Relaxed surfaces of Ga3NiIr (P3m1)

Miller indices refer to the conventional cell with roughly a = 4.2 Å, c = 5.0 Å. A slab's termination, or an adsorbate's site, needn't be the most stable one. Unless it was free, the lattice is the bulk crystal's, which may come from another functional.

A (01-11) slab (9 Ga, 3 Ir and 3 Ni atoms), relaxed in RPBE with the first 8 atoms held:
15
Lattice="4.2152 0 0 -2.1076 6.2797 0 0 0 22.055" pbc="T T F"
Ga 2.108 3.571 6.121
Ir 0 5.032 6.414
Ga 0 0.19 6.567
Ni 2.108 1.359 7.352
Ga 0 2.901 7.723
Ga 0 5.46 8.88
Ir 0 0.829 9.198
Ga 2.108 2.108 9.78
Ni 0 3.455 10.313
Ga 2.108 5.007 10.624
Ga 0 1.351 11.827
Ir 2.108 2.93 12.162
Ga 0 4.124 12.999
Ni 2.108 5.507 13.063
Ga 2.108 0.635 13.355

A (01-11) slab (9 Ga, 3 Ir and 3 Ni atoms), relaxed in RPBE with the first 8 atoms held:
15
Lattice="4.2152 0 0 -2.1076 6.2797 0 0 0 22.055" pbc="T T F"
Ga 2.108 0.65 6.181
Ga 0 4.132 6.537
Ni 2.108 5.519 6.458
Ir 2.108 2.942 7.391
Ga 0 1.366 7.712
Ga 2.108 5.041 8.88
Ni 0 3.452 9.24
Ga 2.108 2.108 9.775
Ir 0 0.819 10.392
Ga 0 5.502 10.613
Ga 0 2.944 11.795
Ni 2.108 1.397 12.209
Ga 0 0.243 13.022
Ir 0 5.075 13.094
Ga 2.108 3.619 13.402

A (01-11) slab with H added as an adsorbate (18 Ga, 1 H, 6 Ir and 6 Ni atoms), relaxed in RPBE with the first 16 atoms held:
31
Lattice="2.1076 6.2797 0 -8.4303 0 0 0 0 22.055" pbc="T T F"
Ga -6.323 0.65 6.181
Ga -2.108 0.65 6.181
Ga -4.215 4.132 6.537
Ga 0 4.132 6.537
Ni -6.323 5.519 6.458
Ni -2.108 5.519 6.458
Ir -6.323 2.942 7.391
Ir -2.108 2.942 7.391
Ga -4.215 1.366 7.712
Ga 0 1.366 7.712
Ga -6.323 5.041 8.88
Ga -2.108 5.041 8.88
Ni -4.215 3.452 9.24
Ni 0 3.452 9.24
Ga -6.323 2.108 9.775
Ga -2.108 2.108 9.775
Ir -4.216 0.814 10.402
Ir 0.002 0.825 10.408
Ga -4.217 5.491 10.612
Ga 0.004 5.502 10.624
Ga -4.214 2.919 11.81
Ga 0.011 2.972 11.781
Ni -6.323 1.361 12.216
Ni -2.099 1.365 12.173
Ga -4.196 0.183 12.983
Ga -0.004 0.185 12.984
Ir -4.208 5.037 13.099
Ir 0.009 5.036 13.27
Ga -6.322 3.584 13.438
Ga -2.097 3.591 13.419
H 0.011 5.26 14.872

A (01-11) slab with H added as an adsorbate (18 Ga, 1 H, 6 Ir and 6 Ni atoms), relaxed in RPBE with the first 16 atoms held:
31
Lattice="2.1076 6.2797 0 -8.4303 0 0 0 0 22.055" pbc="T T F"
Ga -6.323 3.571 6.121
Ga -2.108 3.571 6.121
Ir -4.215 5.032 6.414
Ir 0 5.032 6.414
Ga -4.215 0.19 6.567
Ga 0 0.19 6.567
Ni -6.323 1.359 7.352
Ni -2.108 1.359 7.352
Ga -4.215 2.901 7.723
Ga 0 2.901 7.723
Ga -4.215 5.46 8.88
Ga 0 5.46 8.88
Ir -4.215 0.829 9.198
Ir 0 0.829 9.198
Ga -6.323 2.108 9.78
Ga -2.108 2.108 9.78
Ni -4.252 3.443 10.323
Ni 0.027 3.447 10.324
Ga -6.327 4.985 10.6
Ga -2.112 5.009 10.605
Ga -4.212 1.371 11.815
Ga -0.017 1.372 11.809
Ir -2.11 2.946 12.151
Ir -6.336 2.979 12.286
Ga -0.044 4.198 12.933
Ga -4.189 4.136 12.96
Ni -2.121 5.539 13.044
Ni -6.332 5.558 13.028
Ga -6.328 0.549 13.255
Ga -2.116 0.659 13.339
H -6.368 2.767 13.904

A (10-10) slab (6 Ga, 2 Ir and 2 Ni atoms), relaxed in RPBE with the first 3 atoms held:
10
Lattice="4.2152 0 0 0 5.1097 0 0 0 20.404" pbc="T T F"
Ga 2.108 5.092 9.594
Ni 0 0.765 10.81
Ga 0 3.233 10.81
Ga 2.108 3.427 7.205
Ni 2.108 0.94 7.397
Ir 0 4.528 8.231
Ga 0 1.968 8.276
Ga 2.108 1.854 12.036
Ir 2.108 4.406 12.079
Ga 0 4.596 13.319

A (10-10) slab (6 Ga, 2 Ir and 2 Ni atoms), relaxed in RPBE with the first 5 atoms held:
10
Lattice="4.2152 0 0 0 5.1097 0 0 0 20.404" pbc="T T F"
Ga 2.108 3.427 5.955
Ni 2.108 0.94 6.147
Ga 0 1.968 7.026
Ir 0 4.528 6.981
Ga 2.108 5.092 8.344
Ga 0 3.279 9.39
Ni 0 0.799 9.498
Ga 2.108 1.881 10.732
Ir 2.108 4.418 10.781
Ga 0 4.571 12.003

A (10-10) slab (6 Ga, 2 Ir and 2 Ni atoms), relaxed in RPBE with the first 5 atoms held:
10
Lattice="4.2152 0 0 0 5.1097 0 0 0 20.404" pbc="T T F"
Ga 0 4.596 5.835
Ga 2.108 1.854 7.118
Ir 2.108 4.406 7.075
Ni 0 0.765 8.344
Ga 0 3.233 8.344
Ga 2.108 5.106 9.466
Ga 0 1.937 10.867
Ir 0 4.497 10.851
Ni 2.108 0.901 11.69
Ga 2.108 3.396 11.86

A (10-10) slab with H added as an adsorbate (12 Ga, 1 H, 4 Ir and 4 Ni atoms), relaxed in RPBE with the first 10 atoms held:
21
Lattice="4.2152 5.1097 0 -4.2152 5.1097 0 0 0 20.404" pbc="T T F"
Ga 0 4.596 5.835
Ga 0 9.706 5.835
Ir -2.108 4.406 7.075
Ir 2.108 4.406 7.075
Ga -2.108 6.963 7.118
Ga 2.108 6.963 7.118
Ni 0 0.765 8.344
Ga 0 3.233 8.344
Ni 0 5.875 8.344
Ga 0 8.343 8.344
Ga -2.06 5.097 9.484
Ga 2.058 5.094 9.484
Ga -0.001 7.032 10.713
Ga 0.001 1.945 10.797
Ir -0.001 9.591 10.809
Ir -0.002 4.549 11.159
Ni -2.138 6.041 11.706
Ni 2.139 6.038 11.705
Ga -2.168 3.373 11.87
Ga 2.165 3.375 11.871
H -0.017 4.846 12.745

A (10-10) slab with H added as an adsorbate (12 Ga, 1 H, 4 Ir and 4 Ni atoms), relaxed in RPBE with the first 10 atoms held:
21
Lattice="4.2152 5.1097 0 -4.2152 5.1097 0 0 0 20.404" pbc="T T F"
Ga -2.108 3.427 5.955
Ga 2.108 3.427 5.955
Ni -2.108 6.05 6.147
Ni 2.108 6.05 6.147
Ga 0 1.968 7.026
Ir 0 4.528 6.981
Ga 0 7.077 7.026
Ir 0 9.637 6.981
Ga -2.108 5.092 8.344
Ga 2.108 5.092 8.344
Ga -0.035 3.308 9.403
Ga 0.035 8.417 9.403
Ni -0.019 0.82 9.482
Ni 0.019 5.93 9.482
Ga -2.108 7.022 10.506
Ir -2.108 4.448 10.789
Ga 2.108 7.037 10.754
Ir 2.108 4.459 10.946
Ga -0.053 4.85 11.994
Ga 0.053 9.96 11.994
H 2.108 3.406 12.196
